Relaxed structures from a DFT study of SiH2Br adsorbed on Si-terminated ZrSi2(021) (axes c < a < b)

They can include metastable forms and reference structures, such as a clean host or a free molecule. Learned potentials proposed many of the starting structures, and made any amorphous part.

A slab (BrH2Si37Zr18), relaxed in rev-vdW-DF2 with the first 30 atoms held:
58
Lattice="9.9472 0 0 -3.7619 9.2084 0 0 0 25" pbc="T T F"
Si 2.498 0.55 6
Si 4.559 3.619 6
Si 6.621 6.689 6
Si 7.399 1.712 6.352
Si -0.487 4.781 6.352
Si 1.575 7.851 6.352
Zr 9.669 0.187 7.045
Zr 1.783 3.256 7.045
Zr 3.845 6.326 7.045
Zr 4.782 1.242 7.301
Zr 6.844 4.311 7.301
Zr -1.041 7.381 7.301
Si -0.833 2.787 7.994
Si 1.229 5.856 7.994
Si 3.291 8.926 7.994
Si 2.007 0.879 8.345
Si 4.068 3.949 8.345
Si 6.13 7.018 8.345
Si 5.917 2.707 9.291
Si -1.969 5.777 9.291
Si 0.093 8.846 9.291
Si 8.756 0.8 9.642
Si 0.871 3.869 9.642
Si 2.932 6.939 9.642
Zr 3.141 2.345 10.335
Zr 5.202 5.414 10.335
Zr -2.683 8.484 10.335
Zr 6.14 0.33 10.591
Zr 8.202 3.4 10.591
Zr 0.316 6.469 10.591
Si 0.507 1.888 11.279
Si 2.578 4.961 11.274
Si 4.631 8.017 11.277
Si -0.395 9.175 11.641
Si 5.41 3.058 11.66
Si -2.484 6.113 11.66
Si 7.244 1.822 12.585
Si -0.647 4.883 12.582
Si 1.42 7.955 12.591
Si 2.278 2.953 13.014
Si 4.329 5.994 12.998
Si -3.575 9.053 13.02
Zr 4.596 1.385 13.622
Zr -1.247 7.502 13.622
Zr 6.631 4.456 13.651
Zr -0.404 2.501 13.868
Zr 1.676 5.555 13.863
Zr 3.738 8.622 13.867
Si 1.94 0.931 14.393
Si 3.902 4.087 14.549
Si 5.937 7.109 14.538
Si 7.015 1.945 14.921
Si -0.851 5.054 14.917
Si 1.203 8.098 14.928
H -0.29 2.478 16.016
Si 1.007 1.69 16.374
H 1.807 2.663 17.167
Br 0.258 0.09 17.75

A slab (BrH2Si37Zr18), relaxed in rev-vdW-DF2 with the first 30 atoms held:
58
Lattice="9.9472 0 0 -3.7619 9.2084 0 0 0 25" pbc="T T F"
Si 2.498 0.55 6
Si 4.559 3.619 6
Si 6.621 6.689 6
Si 7.399 1.712 6.352
Si -0.487 4.781 6.352
Si 1.575 7.851 6.352
Zr 9.669 0.187 7.045
Zr 1.783 3.256 7.045
Zr 3.845 6.326 7.045
Zr 4.782 1.242 7.301
Zr 6.844 4.311 7.301
Zr -1.041 7.381 7.301
Si -0.833 2.787 7.994
Si 1.229 5.856 7.994
Si 3.291 8.926 7.994
Si 2.007 0.879 8.345
Si 4.068 3.949 8.345
Si 6.13 7.018 8.345
Si 5.917 2.707 9.291
Si -1.969 5.777 9.291
Si 0.093 8.846 9.291
Si 8.756 0.8 9.642
Si 0.871 3.869 9.642
Si 2.932 6.939 9.642
Zr 3.141 2.345 10.335
Zr 5.202 5.414 10.335
Zr -2.683 8.484 10.335
Zr 6.14 0.33 10.591
Zr 8.202 3.4 10.591
Zr 0.316 6.469 10.591
Si 0.504 1.888 11.31
Si 2.576 4.963 11.272
Si 4.627 8.016 11.272
Si -0.396 9.175 11.632
Si 5.416 3.059 11.654
Si -2.484 6.107 11.654
Si 7.254 1.824 12.58
Si -0.645 4.873 12.58
Si 1.417 7.957 12.591
Si 2.279 2.968 13.023
Si 4.337 5.996 13.008
Si -3.586 9.046 13.023
Zr 4.595 1.386 13.591
Zr 6.635 4.452 13.649
Zr -1.245 7.501 13.592
Zr -0.405 2.499 13.933
Zr 1.679 5.562 13.866
Zr 3.733 8.62 13.866
Si 1.933 0.929 14.331
Si 3.905 4.087 14.552
Si 5.94 7.118 14.552
Si 6.994 1.942 14.907
Si -0.853 5.07 14.907
Si 1.186 8.112 14.929
Si 1.769 1.051 16.635
Br -0.113 2.314 17.042
H 2.887 1.775 17.311
H -2.234 8.955 17.323

A slab (BrH2Si37Zr18), relaxed in rev-vdW-DF2 with the first 30 atoms held:
58
Lattice="9.9472 0 0 -3.7619 9.2084 0 0 0 25" pbc="T T F"
Si 2.498 0.55 6
Si 4.559 3.619 6
Si 6.621 6.689 6
Si 7.399 1.712 6.352
Si -0.487 4.781 6.352
Si 1.575 7.851 6.352
Zr 9.669 0.187 7.045
Zr 1.783 3.256 7.045
Zr 3.845 6.326 7.045
Zr 4.782 1.242 7.301
Zr 6.844 4.311 7.301
Zr -1.041 7.381 7.301
Si -0.833 2.787 7.994
Si 1.229 5.856 7.994
Si 3.291 8.926 7.994
Si 2.007 0.879 8.345
Si 4.068 3.949 8.345
Si 6.13 7.018 8.345
Si 5.917 2.707 9.291
Si -1.969 5.777 9.291
Si 0.093 8.846 9.291
Si 8.756 0.8 9.642
Si 0.871 3.869 9.642
Si 2.932 6.939 9.642
Zr 3.141 2.345 10.335
Zr 5.202 5.414 10.335
Zr -2.683 8.484 10.335
Zr 6.14 0.33 10.591
Zr 8.202 3.4 10.591
Zr 0.316 6.469 10.591
Si 0.514 1.893 11.272
Si 2.565 4.947 11.272
Si 4.628 8.027 11.31
Si -2.458 6.105 11.631
Si 5.402 3.037 11.654
Si -0.407 9.197 11.654
Si 7.24 1.804 12.581
Si -0.645 4.887 12.592
Si 1.43 7.962 12.581
Si 2.276 2.925 13.009
Si 4.3 5.976 13.023
Si -3.545 9.107 13.024
Zr 4.573 1.383 13.649
Zr 6.641 4.431 13.592
Zr -1.228 7.524 13.592
Zr -0.382 2.492 13.866
Zr 1.672 5.55 13.866
Zr 3.72 8.638 13.933
Si 6.057 7.066 14.332
Si 1.843 1.016 14.553
Si 3.88 4.048 14.552
Si 7.033 2 14.908
Si -0.874 5.042 14.929
Si 1.171 8.081 14.908
Si 5.88 7.168 16.637
Br 4.009 8.449 17.042
H 5.616 5.861 17.31
H -2.947 7.873 17.329

A slab (BrH2Si37Zr18), relaxed in rev-vdW-DF2 with the first 30 atoms held:
58
Lattice="9.9472 0 0 -3.7619 9.2084 0 0 0 25" pbc="T T F"
Si 2.498 0.55 6
Si 4.559 3.619 6
Si 6.621 6.689 6
Si 7.399 1.712 6.352
Si -0.487 4.781 6.352
Si 1.575 7.851 6.352
Zr 9.669 0.187 7.045
Zr 1.783 3.256 7.045
Zr 3.845 6.326 7.045
Zr 4.782 1.242 7.301
Zr 6.844 4.311 7.301
Zr -1.041 7.381 7.301
Si -0.833 2.787 7.994
Si 1.229 5.856 7.994
Si 3.291 8.926 7.994
Si 2.007 0.879 8.345
Si 4.068 3.949 8.345
Si 6.13 7.018 8.345
Si 5.917 2.707 9.291
Si -1.969 5.777 9.291
Si 0.093 8.846 9.291
Si 8.756 0.8 9.642
Si 0.871 3.869 9.642
Si 2.932 6.939 9.642
Zr 3.141 2.345 10.335
Zr 5.202 5.414 10.335
Zr -2.683 8.484 10.335
Zr 6.14 0.33 10.591
Zr 8.202 3.4 10.591
Zr 0.316 6.469 10.591
Si 0.509 1.879 11.265
Si 2.574 4.946 11.293
Si 4.632 8.029 11.267
Si 3.33 0.001 11.678
Si 5.399 3.04 11.662
Si -2.485 6.133 11.658
Si 7.217 1.829 12.598
Si -0.658 4.901 12.577
Si 1.387 7.986 12.595
Si 2.243 2.921 13.007
Si 4.35 6.071 12.979
Si -3.588 9.063 12.962
Zr 6.637 4.466 13.618
Zr 4.56 1.388 13.732
Zr -1.276 7.537 13.65
Zr 1.649 5.58 13.828
Zr -0.387 2.493 13.852
Zr 3.727 8.633 13.861
Si 3.891 4.098 14.396
Si 1.746 0.936 14.508
Si 5.953 7.163 14.54
Si 7.062 1.984 14.937
Si -0.848 5.03 14.913
Si 1.214 8.079 14.94
H 4.439 1.432 15.879
Si 4.135 2.899 16.35
H 5.304 3.238 17.209
Br 2.366 2.651 17.724

A slab (BrH2Si37Zr18), relaxed in rev-vdW-DF2 with the first 30 atoms held:
58
Lattice="9.9472 0 0 -3.7619 9.2084 0 0 0 25" pbc="T T F"
Si 2.498 0.55 6
Si 4.559 3.619 6
Si 6.621 6.689 6
Si 7.399 1.712 6.352
Si -0.487 4.781 6.352
Si 1.575 7.851 6.352
Zr 9.669 0.187 7.045
Zr 1.783 3.256 7.045
Zr 3.845 6.326 7.045
Zr 4.782 1.242 7.301
Zr 6.844 4.311 7.301
Zr -1.041 7.381 7.301
Si -0.833 2.787 7.994
Si 1.229 5.856 7.994
Si 3.291 8.926 7.994
Si 2.007 0.879 8.345
Si 4.068 3.949 8.345
Si 6.13 7.018 8.345
Si 5.917 2.707 9.291
Si -1.969 5.777 9.291
Si 0.093 8.846 9.291
Si 8.756 0.8 9.642
Si 0.871 3.869 9.642
Si 2.932 6.939 9.642
Zr 3.141 2.345 10.335
Zr 5.202 5.414 10.335
Zr -2.683 8.484 10.335
Zr 6.14 0.33 10.591
Zr 8.202 3.4 10.591
Zr 0.316 6.469 10.591
Si 0.504 1.88 11.297
Si 2.573 4.953 11.265
Si 4.637 8.022 11.269
Si 5.407 3.04 11.649
Si -0.417 9.202 11.647
Si -2.472 6.109 11.665
Si 7.242 1.821 12.592
Si -0.62 4.868 12.63
Si 1.403 7.968 12.595
Si 2.24 2.953 13.008
Si 4.324 6.026 12.989
Si -3.598 9.073 12.989
Zr 4.559 1.393 13.637
Zr 6.577 4.44 13.629
Zr -1.277 7.58 13.595
Zr -0.39 2.473 13.921
Zr 1.686 5.568 13.854
Zr 3.716 8.631 13.857
Si 1.863 0.94 14.399
Si 3.95 4.064 14.432
Si 5.925 7.16 14.539
Si 7.006 1.952 14.931
Si 1.2 8.103 14.941
Si -1.159 5.225 14.961
H 2.053 4.821 15.773
Si 0.566 4.842 16.384
Br 0.342 2.622 16.947
H 0.679 5.6 17.663
